Relaxed structures: amorphous SiO2/HfO2 with an oxide layer of 75% Sn and 25% B

Each slab has the added oxide between SiO2 below and HfO2 above. Learned potentials melted, quenched and relaxed it. DFT then relaxed only its middle, for up to 12 steps.

A slab (B2Hf24O111Si24Sn6), relaxed in r2SCAN:
167
Lattice="10.5 0 0 0 10.5 0 0 0 29" pbc="T T F"
O 1.678 7.81 5.143
O 2.26 10.498 5.375
O 1.025 2.388 5.585
O 1.518 5.007 5.64
O 9.948 6.637 5.608
O 4.038 8.484 5.795
O 7.526 5.428 5.914
Si 1.042 6.544 5.924
Si 2.509 8.99 5.901
O 3.497 2.172 6.24
Si 2.102 1.363 6.251
O 5.747 3.474 6.315
O 9.637 4.157 6.333
O 5.216 6.1 6.275
O 5.687 0.768 6.4
Si 0.705 3.779 6.36
Si 9.001 5.64 6.462
Si 6.244 4.941 6.761
Si 4.938 7.596 6.803
Si 4.978 2.168 6.855
O 6.199 8.6 7.075
O 1.365 6.654 7.523
O 2.074 9.091 7.453
Si 6.011 10.142 7.542
O 1.629 1.094 7.799
O 0.963 3.523 7.962
O 8.922 6.267 7.954
O 7.383 0.137 8.21
O 4.189 7.248 8.171
O 9.574 1.588 8.259
O 6.573 4.87 8.368
Si 1.471 7.997 8.449
O 4.911 2.234 8.498
Si 0.591 2.062 8.602
O 4.709 10.22 8.568
O 10.448 8.305 8.876
Si 8.236 1.189 9.078
O 7.415 2.563 9.188
Si 9.211 7.297 9.185
Si 4.591 0.997 9.558
O 7.824 8.084 9.583
Si 6.876 3.97 9.691
Si 3.943 7.2 9.774
O 2.431 7.843 9.772
O 0.607 2.218 10.193
O 3.175 0.781 10.323
O 8.786 0.695 10.512
O 9.68 6.513 10.536
O 5.259 7.892 10.462
O 5.813 1.016 10.623
O 8.048 4.56 10.622
O 3.804 5.786 10.593
O 5.593 3.929 10.684
Si 6.828 8.075 10.887
Si 10.181 1.257 11.149
O 0.657 10.453 11.236
Si 2.25 0.2 11.533
Si 8.609 5.779 11.506
Si 4.534 4.727 11.591
O 7.404 6.851 11.805
O 6.888 9.431 11.768
Si 6.189 0.367 12.069
O 2.685 9.304 12.216
O 3.572 3.606 12.274
O 9.766 2.163 12.386
O 2.109 1.395 12.618
O 4.733 0.299 12.766
O 9.258 5.248 12.89
O 5.202 5.487 12.872
O 7.102 1.304 13.041
Si 2.766 2.663 13.311
O 1.621 6.593 13.332
Sn 9.893 3.548 13.732
O 1.486 3.638 13.773
Hf 2.12 8.434 13.843
Si 5.308 5.831 14.443
O 0.662 9.516 14.549
O 3.545 2.089 14.612
Sn 4.593 0.342 14.703
O 7.924 3.75 14.762
Sn 1.724 5.417 14.85
O 6.798 6.44 14.83
O 4.076 6.836 14.845
O 5.994 9.394 14.775
Sn 7.633 1.705 14.881
O 9.682 1.972 14.991
O 3.308 9.385 15.242
O 5.069 4.496 15.369
O 10.311 4.88 15.36
O 8.428 10.406 15.503
Sn 8.405 5.551 15.644
Hf 10.383 0.25 15.834
O 5.899 1.418 15.875
O 1.769 7.213 15.953
Hf 7.3 8.748 15.982
O 9.06 7.423 16.12
B 4.079 4.043 16.216
O 2.755 4.417 16.157
Hf 3.807 7.874 16.651
O 5.815 7.655 16.903
O 0.644 1.405 17.256
O 4.396 3.261 17.309
Hf 0.518 7.742 17.4
O 10.352 9.532 17.545
O 7.026 9.918 17.637
O 4.262 9.997 17.622
O 7.886 5.328 17.739
O 4.117 6.038 17.894
Hf 5.46 1.235 18.006
O 7.13 2.255 18.265
O 10.212 6.117 18.317
O 2.419 8.185 18.266
Hf 5.909 6.444 18.507
B 8.773 6.141 18.695
O 8.105 7.387 18.944
Hf 0.361 1.033 19.097
O 1.715 2.866 19.165
Hf 3.659 3.85 19.181
O 4.447 2.129 19.449
O 9.573 2.773 19.421
Hf 7.425 9.306 19.448
Hf 3.705 9.363 19.423
Sn 7.63 3.597 19.514
Hf 0.442 4.34 19.491
O 5.41 7.973 19.59
O 5.781 4.75 19.731
O 2.068 0.061 19.857
O 8.857 5.23 19.903
O 2.148 5.254 19.936
O 5.691 10.478 19.858
O 9.059 10.498 19.862
O 0.342 3.987 21.567
O 3.84 3.985 21.564
O 7.342 3.985 21.566
O 0.342 9.241 21.552
O 3.842 9.235 21.553
O 7.339 9.238 21.554
O 0.341 1.266 21.749
O 3.841 1.261 21.748
O 0.342 6.512 21.747
O 7.341 1.262 21.751
O 3.842 6.509 21.759
O 7.343 6.51 21.757
Hf 2.09 0.147 22.035
Hf 5.59 0.145 22.034
Hf 9.091 0.148 22.034
Hf 2.091 5.395 22.048
Hf 5.591 5.395 22.049
Hf 9.092 5.394 22.049
Hf 0.342 2.728 23.147
Hf 3.841 2.727 23.143
Hf 7.341 2.727 23.146
Hf 0.342 7.982 23.134
Hf 3.842 7.984 23.14
Hf 7.343 7.984 23.14
O 2.092 4.021 23.52
O 5.59 4.021 23.518
O 9.09 4.02 23.522
O 2.09 9.273 23.506
O 5.589 9.274 23.507
O 9.088 9.274 23.503
O 2.091 1.578 23.566
O 5.59 1.579 23.564
O 9.091 1.578 23.568
O 2.087 6.833 23.57
O 5.592 6.834 23.572
O 9.095 6.835 23.569

A slab (B2Hf24O111Si24Sn6), relaxed in r2SCAN:
167
Lattice="10.5 0 0 0 10.5 0 0 0 29" pbc="T T F"
O 0.426 2.668 5.219
O 3.056 2.138 5.341
O 5.72 2.302 5.284
O 8.345 2.953 5.372
O 6.562 4.777 5.85
Si 6.883 3.196 5.979
Si 4.426 1.811 6.132
Si 9.728 3.36 6.08
Si 1.737 2.535 6.175
O 10.031 4.957 6.205
O 4.343 6.039 6.174
O 3.531 8.483 6.252
O 1.696 6.511 6.353
O 4.562 0.267 6.508
Si 3.181 6.99 6.754
O 1.871 3.975 6.943
Si 5.746 5.693 6.899
Si 0.891 5.282 7.045
O 1.403 1.349 7.251
O 6.633 6.939 7.387
Si 4.098 9.515 7.375
O 4.299 2.592 7.555
O 6.863 2.815 7.574
O 9.836 2.84 7.634
O 9.449 0.381 8.109
Si 0.095 1.511 8.206
O 5.412 4.876 8.26
O 5.341 8.984 8.264
Si 5.512 3.273 8.374
O 3.284 7.019 8.389
O 7.892 8.933 8.436
O 2.936 9.624 8.527
O 0.522 5.616 8.583
Si 6.588 8.017 8.591
Si 8.45 10.223 9.201
Si 2.868 8.22 9.393
O 7.173 0.631 9.638
O 1.304 7.982 9.713
O 0.46 1.865 9.753
O 5.535 2.714 9.864
Si 0.609 6.525 9.897
O 6.366 7.469 10.106
O 9.612 6.772 10.449
O 9.277 9.845 10.524
Si 6.27 1.512 10.646
O 3.856 7.997 10.658
O 1.491 5.704 10.982
Si 0.516 2.165 11.345
Si 5.284 7.544 11.329
O 5.136 0.615 11.377
O 8.07 4.944 11.462
O 7.307 2.263 11.65
O 1.962 2.698 11.775
O 9.801 3.13 11.881
Si 8.995 6.261 11.852
Si 9.878 10.006 12.006
Si 8.252 3.479 12.129
O 0.278 0.815 12.154
O 5.266 6.161 12.156
O 0.435 8.834 12.317
O 5.541 8.777 12.41
O 4.371 3.395 12.492
O 8.009 7.307 12.536
Si 4.594 10.119 12.547
Si 1.378 5.904 12.591
O 3.017 9.762 12.559
O 10.25 5.9 12.865
Si 2.826 3.277 13.028
O 2.169 7.235 13.043
O 8.673 10.102 13.084
Si 1.828 8.812 13.187
Sn 5.621 4.644 13.319
O 2.155 4.73 13.352
O 7.538 3.817 13.628
O 4.905 0.392 13.955
Sn 7.97 8.572 14.048
O 2.761 2.484 14.422
B 6.049 0.553 14.699
O 1.509 9.23 14.7
O 6.285 1.859 15.114
O 4.749 4.482 15.052
O 6.742 9.934 15.067
O 9.904 2.544 15.18
O 9.482 7.811 15.183
O 6.972 7.367 15.266
O 4.039 7.662 15.264
Sn 8.044 2.846 15.673
O 1.793 6.289 15.917
Hf 4.163 2.377 16.093
Sn 0.832 7.958 16.059
Hf 3.64 5.799 16.232
Hf 1.081 2.587 16.349
O 7.652 4.658 16.324
O 2.564 1.121 16.44
Hf 5.381 8.492 16.355
Sn 8.432 6.501 16.45
O 2.733 3.737 16.732
O 5.418 6.588 16.959
O 5.005 0.399 17.113
O 8.019 1.884 17.444
O 10.191 6.809 17.425
O 5.109 3.429 17.573
O 0.025 3.974 17.589
O 1.006 9.219 17.571
O 7.106 9.001 17.714
O 0.557 1.456 17.98
O 3.86 8.665 17.952
Hf 2.714 10.461 18.109
Hf 5.95 5.253 18.348
O 7.653 6.33 18.254
Hf 6.528 0.396 18.431
O 3.764 5.601 18.401
Sn 9.581 2.518 18.753
O 3.287 1.575 19.04
Hf 0.233 5.429 19.129
Hf 3.675 3.445 19.357
O 1.661 6.921 19.41
Hf 0.257 8.49 19.424
Hf 3.664 7.442 19.524
Hf 7.467 7.983 19.503
O 5.633 6.936 19.657
O 6.087 1.861 19.801
O 9.474 6.929 19.816
O 9.003 9.432 19.839
O 9.222 4.196 19.853
O 1.912 4.277 19.89
O 2.072 9.512 19.892
O 5.939 9.642 19.877
O 8.397 1.536 19.966
O 5.44 4.306 20.02
B 7.24 2.126 20.412
O 0.305 2.997 21.567
O 3.807 2.997 21.563
O 7.315 2.995 21.567
O 0.304 8.249 21.556
O 3.806 8.249 21.557
O 7.31 8.244 21.558
O 7.308 0.272 21.748
O 0.304 0.276 21.75
O 3.809 0.275 21.752
O 0.303 5.523 21.758
O 3.804 5.522 21.76
O 7.307 5.521 21.759
Hf 2.052 4.408 22.049
Hf 2.054 9.661 22.037
Hf 5.557 9.659 22.04
Hf 9.056 9.655 22.036
Hf 5.555 4.41 22.05
Hf 9.055 4.404 22.053
Hf 0.305 1.74 23.146
Hf 3.808 1.744 23.145
Hf 7.308 1.737 23.146
Hf 0.303 6.997 23.142
Hf 3.803 6.997 23.143
Hf 7.306 6.995 23.145
O 2.057 3.035 23.52
O 5.555 3.036 23.52
O 9.056 3.032 23.528
O 2.052 8.289 23.509
O 5.551 8.29 23.515
O 9.055 8.287 23.514
O 2.055 0.594 23.565
O 5.56 0.594 23.568
O 9.054 0.589 23.566
O 2.052 5.848 23.573
O 5.555 5.85 23.572
O 9.053 5.846 23.576

A slab (B2Hf24O111Si24Sn6), relaxed in r2SCAN:
167
Lattice="10.5 0 0 0 10.5 0 0 0 29" pbc="T T F"
O 8.34 2.939 5.065
O 9.342 5.638 5.304
O 2.795 9.296 5.495
O 0.24 7.899 5.629
O 4.373 0.968 5.653
O 0.444 3.66 5.663
Si 9.357 4.074 5.751
O 2.63 5.498 5.769
O 7.881 7.636 6.025
O 5.598 9.187 6.075
O 5.832 3.13 6.193
Si 9.432 7.019 6.172
Si 4.148 9.952 6.2
O 2.979 3.093 6.27
Si 1.805 4.212 6.395
O 5.072 6.774 6.363
Si 1.552 8.604 6.368
Si 4.413 2.364 6.501
Si 7.42 2.819 6.473
Si 6.339 7.835 6.639
Si 3.541 6.37 6.818
O 8.438 3.956 7.149
O 2.469 7.542 7.232
O 0.802 9.751 7.231
O 7.462 1.465 7.406
O 9.897 6.681 7.712
O 3.784 10.035 7.793
O 1.189 4.68 7.852
O 4.423 2.023 8.09
O 3.766 5.393 8.092
O 6.7 7.83 8.217
Si 0.62 0.262 8.471
O 9.77 1.144 8.457
O 1.883 1.278 8.471
Si 3.447 0.871 8.654
Si 0.252 5.694 8.713
Si 8.202 1.289 8.861
O 7.651 10.296 9.297
Si 7.372 8.697 9.496
Si 4.361 5.033 9.602
O 0.861 6.943 9.565
O 5.605 3.952 9.734
O 0.471 9.669 9.668
O 9.878 4.86 9.812
O 7.819 2.47 9.875
O 8.846 8.094 10.015
O 3.766 0.707 10.218
Si 10.498 8.202 10.187
O 0.747 2.946 10.299
O 3.13 4.298 10.337
O 4.831 6.34 10.415
O 6.173 8.581 10.585
Si 6.691 3.274 10.739
B 0.17 4.155 10.66
Si 2.033 3.512 11.187
Si 4.984 7.708 11.291
O 3.45 8.308 11.306
Si 3.161 0.829 11.714
O 7.327 4.454 11.65
O 0.942 4.647 11.74
O 0.625 8.136 11.698
O 6.187 2.134 11.841
O 1.885 10.358 11.881
O 2.714 2.359 12.038
Si 2.08 8.762 12.088
O 4.216 0.356 12.805
O 5.5 7.551 12.816
B 6.697 1.931 13.111
Si 7.667 4.417 13.252
O 9.24 4.653 13.424
O 2.281 8.367 13.636
O 7.373 2.902 13.769
O 6.446 0.796 13.873
O 6.763 5.432 14.124
Sn 6.927 7.395 14.158
O 8.872 7.393 14.397
Sn 4.358 1.085 14.606
Hf 10.097 5.826 14.68
O 9.192 10.434 14.741
O 3.513 2.815 14.76
O 0.626 2.131 15.114
Si 2.604 8.842 15.133
O 1.563 5.207 15.169
O 3.001 10.357 15.365
O 6.399 8.806 15.456
Si 10.138 0.953 15.621
Sn 7.383 0.23 15.704
O 3.808 7.852 15.726
O 1.313 8.223 15.992
Sn 2.1 3.232 16.064
O 5.553 1.166 16.223
O 9.548 5.171 16.331
O 8.824 1.571 16.503
Sn 2.561 6.42 16.458
O 0.451 0.168 16.827
O 3.453 4.719 16.94
Hf 5.424 8.506 17.527
O 6.903 9.959 17.553
O 3.066 2.321 17.729
O 6.282 6.648 17.669
Hf 10.46 8.627 17.66
O 0.811 3.348 17.755
O 1.12 6.536 17.874
Sn 4.86 1.503 18.146
O 9.141 7.097 18.136
O 5.735 3.362 18.167
O 3.736 7.028 18.164
O 4.086 10.081 18.2
Hf 10.037 5.081 18.315
Hf 9.926 1.585 18.369
O 8.809 3.354 18.368
Hf 4.982 5.221 18.363
O 9.277 10.11 18.434
O 1.212 8.775 19.128
O 6.244 8.505 19.426
O 6.365 1.343 19.476
O 1.097 1.366 19.544
Hf 2.152 3.144 19.503
Hf 7.602 6.868 19.549
Hf 7.302 3.263 19.634
Hf 2.303 6.762 19.64
Hf 7.604 10.115 19.579
Hf 2.585 10.225 19.648
O 1.085 4.917 19.765
O 6.367 5.14 19.832
O 3.597 5.01 19.919
O 8.859 5.202 20.032
O 8.772 1.505 20.077
O 3.623 1.576 20.065
O 3.412 8.474 20.226
O 8.69 8.474 20.225
O 2.376 3.268 21.741
O 7.627 3.268 21.731
O 2.377 6.767 21.742
O 7.628 6.767 21.731
O 2.376 10.269 21.742
O 7.627 10.269 21.732
O 4.902 3.263 21.936
O 10.154 3.265 21.932
O 4.902 6.762 21.935
O 10.155 6.765 21.93
O 4.902 10.263 21.936
O 10.153 10.263 21.933
Hf 3.789 1.514 22.228
Hf 9.041 1.514 22.216
Hf 3.789 5.013 22.228
Hf 9.041 5.014 22.216
Hf 3.79 8.513 22.227
Hf 9.041 8.513 22.216
Hf 1.124 3.263 23.324
Hf 6.378 3.262 23.318
Hf 1.123 6.763 23.323
Hf 6.377 6.762 23.317
Hf 1.124 10.262 23.324
Hf 6.378 10.262 23.318
O 2.418 1.517 23.701
O 5.231 1.512 23.749
O 7.671 1.516 23.689
O 10.477 1.513 23.744
O 2.418 5.013 23.7
O 5.231 5.013 23.749
O 7.67 5.015 23.687
O 10.477 5.014 23.746
O 2.418 8.516 23.698
O 5.23 8.512 23.749
O 7.67 8.515 23.686
O 10.476 8.512 23.746

A slab (B2Hf24O111Si24Sn6), relaxed in r2SCAN:
167
Lattice="10.5 0 0 0 10.5 0 0 0 29" pbc="T T F"
O 6.88 1.986 5.22
O 9.453 3.037 5.209
O 0.9 5.006 5.313
O 8.8 5.603 5.434
O 7.811 8.13 5.455
O 8.746 0.333 5.593
O 3.539 5.602 5.611
O 6.226 5.941 5.713
Si 8.409 1.913 5.795
Si 9.922 4.499 5.829
O 1.839 7.519 5.823
O 4.389 0.881 5.872
O 4.967 3.49 5.918
Si 5.539 1.998 6.142
Si 2.026 5.938 6.077
Si 7.684 6.596 6.056
O 10.185 8.838 6.142
O 2.057 10.131 6.124
Si 4.941 5.082 6.229
Si 8.664 9.329 6.203
Si 1.22 8.806 6.566
Si 3.386 0.126 6.913
O 8.416 2.32 7.367
O 10.035 4.465 7.458
O 3.985 9.291 7.599
O 5.978 1.661 7.688
O 1.813 5.718 7.677
O 7.998 6.759 7.67
O 8.048 9.364 7.723
O 4.933 5.23 7.833
O 3.024 1.074 8.157
O 1.264 8.725 8.188
O 1.68 3.224 8.255
Si 0.859 4.606 8.372
O 5.887 7.891 8.382
Si 7.259 2.281 8.482
Si 7.469 8.053 8.523
Si 4.512 8.521 8.9
Si 2.812 2.399 9.034
O 6.772 3.713 9.072
Si 5.293 4.378 9.15
O 10.203 0.059 9.264
O 4.189 3.201 9.291
O 3.552 7.301 9.372
Si 0.675 9.283 9.582
O 7.821 1.355 9.684
O 0.454 4.968 9.903
O 7.752 8.046 10.08
Si 9.172 0.749 10.334
O 4.879 9.342 10.276
O 5.234 5.455 10.373
O 10.293 8.173 10.383
O 2.179 2.072 10.465
Si 3.9 6.346 10.642
O 1.854 9.743 10.611
O 10.004 1.954 11.021
O 2.775 5.263 10.952
Si 8.882 8.455 11.158
Si 1.208 5.105 11.348
O 8.793 10.075 11.4
Si 1.007 2.212 11.563
Si 4.692 8.931 11.836
O 4.028 7.409 11.896
O 1.019 3.708 12.176
Si 2.033 10.116 12.199
O 0.808 6.322 12.292
O 8.569 7.569 12.46
O 3.657 10.033 12.473
O 1.423 1.052 12.6
O 5.939 8.943 12.863
O 1.219 9.06 13.092
Sn 1.785 7.321 13.693
Sn 7.22 7.568 13.878
O 6.606 0.87 14.261
B 7.182 2.096 14.439
O 8.568 2.283 14.379
O 3.027 5.924 14.375
O 5.964 6.103 14.467
O 6.41 3.174 14.765
O 3.625 8.576 14.777
Hf 5.066 10.23 14.819
O 3.503 0.895 15.044
O 0.75 6.674 15.224
O 8.677 8.091 15.197
O 6.223 8.578 15.365
O 1.195 0.46 15.465
O 8.416 5.372 15.476
Sn 4.431 6.994 15.57
Sn 9.199 3.549 15.746
B 2.515 0.462 15.85
O 9.121 0.02 15.984
O 4.148 4.51 15.973
Hf 6.095 4.54 16.112
Sn 2.214 5.017 16.163
Sn 9.646 6.73 16.347
Si 10.468 0.69 16.479
Hf 7.663 9.376 16.63
O 0.244 4.712 16.721
O 10.372 2.295 16.766
O 5.728 10.401 16.874
O 2.8 6.728 17.011
O 2.797 0.004 17.11
O 7.726 3.488 17.093
O 5.643 6.513 17.125
O 8.191 7.656 17.689
O 2.366 3.754 17.881
O 0.296 0.133 18.014
O 0.189 7.223 18.092
O 5.568 3.841 18.162
O 7.796 0.101 18.295
O 3.862 8.406 18.806
Hf 2.329 0.236 18.948
Hf 5.793 0.271 18.903
Hf 0.378 3.716 18.856
Hf 2.214 7.146 18.896
O 9.252 4.981 18.964
O 4.036 1.438 19.12
Hf 7.581 3.713 19.053
Hf 5.362 7.118 19.059
Hf 3.935 3.66 19.154
O 9.236 2.418 19.303
O 3.885 5.726 19.403
Hf 9.091 7.112 19.426
Hf 9.379 0.347 19.45
O 1.407 1.956 19.637
O 6.319 8.908 19.621
O 6.66 1.947 19.699
O 1.321 5.387 19.676
O 6.912 5.683 19.667
O 1.572 8.99 19.688
O 9.097 8.962 19.966
O 0.038 0.212 21.264
O 5.289 0.214 21.268
O 0.037 3.707 21.26
O 5.288 3.712 21.268
O 0.036 7.211 21.26
O 5.288 7.212 21.267
O 2.568 0.211 21.459
O 7.818 0.216 21.462
O 2.568 3.713 21.455
O 7.816 3.714 21.462
O 2.567 7.212 21.46
O 7.817 7.215 21.467
Hf 1.453 1.961 21.741
Hf 1.455 5.46 21.742
Hf 1.455 8.962 21.743
Hf 6.702 1.965 21.751
Hf 6.705 5.464 21.752
Hf 6.706 8.966 21.75
Hf 9.293 3.712 22.849
Hf 4.04 0.211 22.851
Hf 9.292 0.214 22.851
Hf 4.038 3.712 22.851
Hf 4.041 7.211 22.852
Hf 9.295 7.212 22.851
O 0.09 1.963 23.22
O 5.338 1.962 23.227
O 0.091 5.46 23.217
O 5.339 5.463 23.226
O 0.091 8.957 23.219
O 5.339 8.961 23.223
O 2.896 1.964 23.267
O 8.147 1.965 23.276
O 2.896 5.462 23.272
O 8.149 5.463 23.278
O 2.896 8.963 23.273
O 8.149 8.968 23.277

A slab (B2Hf24O111Si24Sn6), relaxed in r2SCAN:
167
Lattice="10.5 0 0 0 10.5 0 0 0 30" pbc="T T F"
O 8.882 0.385 5.378
O 0.942 1.291 5.471
O 3.593 0.827 5.605
O 0.524 9.231 5.6
O 6.196 0.616 5.69
O 0.556 6.672 5.832
Si 10.387 0.167 5.958
O 2.601 3.229 6.113
Si 7.65 1.052 6.223
Si 2.325 1.642 6.214
O 7.774 2.646 6.171
O 9.667 4.363 6.329
O 2.803 8.039 6.337
O 5.389 7.23 6.52
Si 1.197 8.036 6.453
Si 4.857 0.524 6.588
O 7.023 5.058 6.593
Si 8.195 3.984 6.95
O 4.294 5.002 6.925
Si 0.125 5.529 6.898
Si 5.708 5.776 7.181
Si 4.173 8.086 7.197
Si 2.924 4.26 7.328
O 4.696 9.592 7.29
O 10.269 0.291 7.568
O 1.544 5.079 7.558
O 7.701 0.554 7.775
O 2.305 1.253 7.817
O 4.858 1.587 7.846
O 9.619 6.216 7.992
O 0.794 8.129 8.05
O 8.339 3.732 8.546
O 8.791 8.791 8.472
Si 8.999 10.402 8.478
Si 3.509 1.893 8.724
O 3.242 3.494 8.733
O 3.883 7.493 8.691
Si 9.894 7.629 8.729
O 5.988 5.991 8.769
Si 5.042 6.975 9.679
O 9.427 0.231 10.01
Si 7.937 3.666 10.082
O 5.919 8.232 10.172
O 3.619 1.409 10.254
O 10.058 7.413 10.304
O 6.351 3.766 10.443
O 6.988 0.065 10.69
O 8.373 2.32 10.841
O 8.722 4.8 10.939
O 4.255 6.31 10.909
Si 8.389 0.752 11.14
Si 6.061 9.392 11.272
Si 4.172 1.07 11.742
O 4.627 10.011 11.726
Si 5.971 3.44 12
O 5.515 1.906 12.16
Sn 10.136 7.384 12.204
O 4.706 4.306 12.445
Si 4.679 5.911 12.412
Si 8.653 4.611 12.56
O 6.847 8.806 12.562
O 8.656 0.526 12.717
O 6.125 6.562 12.679
O 3.042 1.415 12.842
O 1.464 7.242 12.762
O 7.225 3.911 12.948
O 9.751 3.578 13.134
O 8.986 6.093 13.135
O 9.87 9.052 13.069
B 6.626 7.679 13.312
O 1.489 4.79 13.539
O 3.697 6.36 13.583
B 9.041 9.994 13.564
Si 2.11 6.273 13.873
Si 0.483 3.709 14.154
Si 2.661 1.813 14.371
O 1.014 2.149 14.392
O 6.917 7.716 14.604
O 3.237 3.275 14.808
O 8.709 9.992 14.896
O 3.1 0.678 15.38
O 1.906 6.594 15.411
O 8.196 2.072 15.573
O 5.824 5.021 15.629
O 0.007 3.996 15.677
Sn 6.482 0.488 15.768
O 4.726 8.466 16.048
O 0.579 10.362 16.095
Sn 4.198 4.067 16.271
O 8.094 5.564 16.265
Hf 6.198 7.019 16.288
O 5.543 2.478 16.398
Hf 7.322 3.681 16.361
Hf 10.038 1.758 16.468
Sn 9.49 9.094 16.576
O 10.478 7.374 16.817
O 3.551 8.653 16.864
Sn 2.39 0.036 17.131
Sn 9.883 5.422 17.054
O 3.878 5.943 17.057
O 7.8 8.136 17.243
Hf 2.156 7.146 17.332
O 9.104 0.35 17.586
O 9.125 3.36 17.683
O 1.159 1.791 17.813
O 6.649 0.606 17.941
O 1.158 5.382 18.004
O 3.856 0.844 18.152
O 6.678 3.766 18.243
O 1.53 8.979 18.23
O 4.16 3.741 18.276
O 5.945 6.95 18.323
Hf 5.328 1.987 18.595
Hf 4.647 5.602 19.021
O 9.104 5.75 19.025
Hf 7.724 7.393 19.331
O 9.203 8.834 19.326
Hf 8.066 0.119 19.455
O 3.053 6.76 19.464
Hf 8.175 3.928 19.609
Hf 1.051 2.013 19.825
O 2.261 3.756 20.03
Hf 0.835 5.334 20.013
O 6.75 9.08 20.017
Hf 0.623 9.204 20.032
O 2.116 0.26 20.077
O 10.046 0.634 20.079
O 7.022 1.996 20.05
O 6.7 5.462 20.069
O 10.178 3.604 20.172
O 0.543 7.245 20.361
O 4.464 1.977 20.899
O 4.392 5.432 21.121
O 4.331 8.964 21.211
O 7.821 7.238 21.593
Hf 3.36 0.194 21.705
O 7.816 0.196 21.666
O 7.817 3.792 21.66
Hf 3.368 7.254 21.716
O 2.001 2.006 21.825
Hf 3.354 3.677 21.759
O 1.979 5.485 21.808
O 1.916 8.946 21.774
Hf 6.312 1.979 22.034
Hf 6.312 5.483 22.033
Hf 6.312 8.98 22.037
O 5.422 0.23 22.659
O 9.898 1.97 22.69
O 5.424 3.73 22.651
O 9.897 5.476 22.693
O 5.422 7.23 22.66
O 9.896 8.974 22.701
Hf 8.834 0.228 23.406
Hf 8.836 3.729 23.393
Hf 8.834 7.228 23.402
O 2.475 0.226 23.579
Hf 1.148 1.975 23.626
O 2.477 3.73 23.578
Hf 1.149 5.477 23.628
O 2.479 7.228 23.59
Hf 1.149 8.974 23.632
O 7.618 5.472 23.749
O 7.62 1.978 23.753
O 7.618 8.974 23.759
O 0.109 0.228 24.475
O 0.109 3.723 24.466
O 0.108 7.223 24.473
